Relaxed crystal structures

Ge(SeO3)2 (P21/c), relaxed in r2SCAN:
{"group": "P2_1/c", "cell": {"a": 5.074, "b": 6.857, "c": 8.847, "beta": 124.08}, "sites": [["Ge", "2a", 0, 0, 0], ["Se", "4e", 0.3119, 0.1732, 0.7976], ["O", "4e", 0.1957, 0.0877, 0.2425], ["O", "4e", 0.2871, 0.7145, 0.5858], ["O", "4e", 0.2851, 0.1616, 0.9838]]}
